Relaxed point defects in AgIn3P2Te2 (P-4m2)

Each is one defect in a periodic cell, named by the atoms that it adds and removes. Nearby atoms may have rearranged, and its site needn't be the most stable one. Unless it was free, the lattice is the bulk crystal's, which may come from another functional.

One interstitial Cd atom (Ag8CdIn24P16Te16, net moment 0.2 μB), relaxed in r2SCAN+rVV10 with the lattice free:
65
Lattice="-8.6168 -8.6168 0 -8.6168 8.6168 0 25.8504 0 -12.7536" pbc="T T T"
Te 15.043 -4.313 -11.044
Te 6.426 0.018 -11.044
Te 10.758 0.036 -11.035
Te 15.09 0.018 -11.044
Te 10.758 4.286 -11.035
Te 15.09 4.303 -11.044
Te 10.758 -4.174 -10.87
Te 19.375 -0.122 -10.87
In 6.45 -2.148 -9.274
In 15.066 -2.148 -9.274
In 10.758 -6.456 -9.194
In 6.448 2.161 -9.246
In 10.758 2.161 -9.232
In 15.068 2.161 -9.246
In 10.758 -1.989 -9.125
In 10.758 6.31 -9.125
P 8.595 -6.456 -7.801
P 4.328 -2.196 -7.8
P 8.571 -2.1 -7.8
P 12.945 -2.1 -7.8
P 4.304 2.161 -7.801
P 8.595 2.161 -7.809
P 12.921 2.161 -7.809
P 8.571 6.421 -7.8
In 4.327 -4.322 -6.359
In 8.624 -4.27 -6.409
In -4.29 0.027 -6.359
In 0.007 -0.025 -6.409
In 4.275 -0.025 -6.409
In 8.572 0.027 -6.359
In 4.275 4.347 -6.409
In 8.572 4.295 -6.359
P -2.215 -4.269 -4.969
P 2.141 -4.293 -4.967
P -6.476 -0.002 -4.967
P -2.119 -0.026 -4.969
P 2.141 -0.002 -4.96
P 6.401 -0.026 -4.969
P -2.119 4.348 -4.969
P 2.141 4.324 -4.96
In -2.326 -6.456 -3.643
In -6.476 2.161 -3.574
In -2.008 2.161 -3.643
In -6.476 -2.146 -3.522
In -2.167 -2.148 -3.494
In 2.141 -2.149 -3.522
In 2.141 2.161 -3.536
In -2.167 6.469 -3.494
Te -8.758 2.161 -1.899
Te -4.193 2.161 -1.899
Te -4.351 -6.456 -1.733
Te -0.001 -2.171 -1.725
Te -8.618 -2.124 -1.725
Te -4.333 -2.124 -1.725
Te 0.016 2.161 -1.733
Te -4.333 6.445 -1.725
Ag -8.643 -4.288 -0.007
Ag -4.308 -4.288 -0.007
Ag -12.925 -0.007 -0.007
Ag -0.027 -0.007 -0.007
Ag -8.579 0.058 -0.007
Ag -4.372 0.058 -0.007
Cd -6.476 2.161 -0.007
Ag -8.579 4.264 -0.007
Ag -4.372 4.264 -0.007
